Relaxed surfaces of CdGeTeO6 (P312)

Miller indices refer to the conventional cell with roughly a = 5.0 Å, c = 4.9 Å. A slab's termination, or an adsorbate's site, needn't be the most stable one. Unless it was free, the lattice is the bulk crystal's, which may come from another functional.

A (0001) slab (6 Cd, 6 Ge, 36 O and 6 Te atoms), relaxed in r2SCAN:
54
Lattice="5.0501 0 0 0 8.7471 0 0 0 29.0105" pbc="T T F"
Cd 5.041 8.734 7.863
O 0.972 1.725 8.511
O 3.527 2.7 8.55
O 3.503 6.094 8.525
O 1.025 7.031 8.491
O 3.029 8.743 8.455
O 0.639 4.339 8.593
Te 2.542 1.505 9.624
Ge 5.036 2.956 9.605
Te 5.042 5.787 9.593
Ge 2.548 7.247 9.607
O 4.148 7.196 10.632
O 1.847 8.726 10.592
O 4.169 1.567 10.656
O 1.559 2.749 10.695
O 4.364 4.359 10.717
O 1.601 6.02 10.67
Cd 2.504 4.389 12.061
Cd 0.023 8.731 12.085
O 0.917 1.629 13.448
O 3.473 2.763 13.446
O 3.172 8.726 13.444
O 0.653 4.353 13.453
O 3.449 6.009 13.45
O 0.961 7.128 13.452
Te 2.524 1.457 14.501
Ge 5.045 2.915 14.501
Te 0.001 5.83 14.509
Ge 2.53 7.288 14.51
O 4.126 1.636 15.56
O 1.564 2.754 15.558
O 4.403 4.353 15.566
O 1.609 6.003 15.562
O 4.102 7.136 15.564
O 1.872 8.727 15.557
Cd 0.021 0.016 16.95
Cd 2.503 4.358 16.926
O 0.924 1.646 18.341
O 0.966 7.122 18.316
O 3.211 8.733 18.294
O 3.427 2.822 18.379
O 0.678 4.353 18.418
O 3.406 5.941 18.355
Te 2.533 1.414 19.417
Ge 5.027 2.873 19.404
Te 5.033 5.879 19.387
Ge 2.539 7.33 19.406
O 1.886 8.712 20.417
O 4.072 1.72 20.486
O 1.5 2.658 20.52
O 1.553 6.098 20.5
O 4.048 7.073 20.461
O 4.546 4.37 20.555
Cd 2.534 4.361 21.147

A (0001) slab (3 Cd, 3 Ge, 18 O and 3 Te atoms), relaxed in r2SCAN with the first 9 atoms held:
27
Lattice="5.0501 0 0 -2.5251 4.3735 0 0 0 27.6275" pbc="T T F"
Cd 0 0 12.067
O 0.92 1.632 13.45
O -1.572 2.761 13.45
O 0.652 4.354 13.45
Te 2.525 1.458 14.505
Ge 0 2.916 14.505
O -0.92 1.632 15.561
O 1.572 2.761 15.561
O -0.652 4.354 15.561
Cd 0 0 7.293
O 0.95 1.685 8.41
O -1.541 2.708 8.41
O 0.591 4.354 8.41
Te 2.525 1.458 9.536
Ge 0 2.916 9.525
O -0.895 1.604 10.543
O 1.583 2.797 10.543
O -0.688 4.346 10.543
Cd 0 0 17.084
O 0.932 1.637 18.31
O -1.573 2.748 18.31
O 0.641 4.362 18.31
Te 2.525 1.458 19.439
Ge 0 2.916 19.435
O -0.904 1.62 20.411
O 1.574 2.781 20.411
O -0.671 4.346 20.411
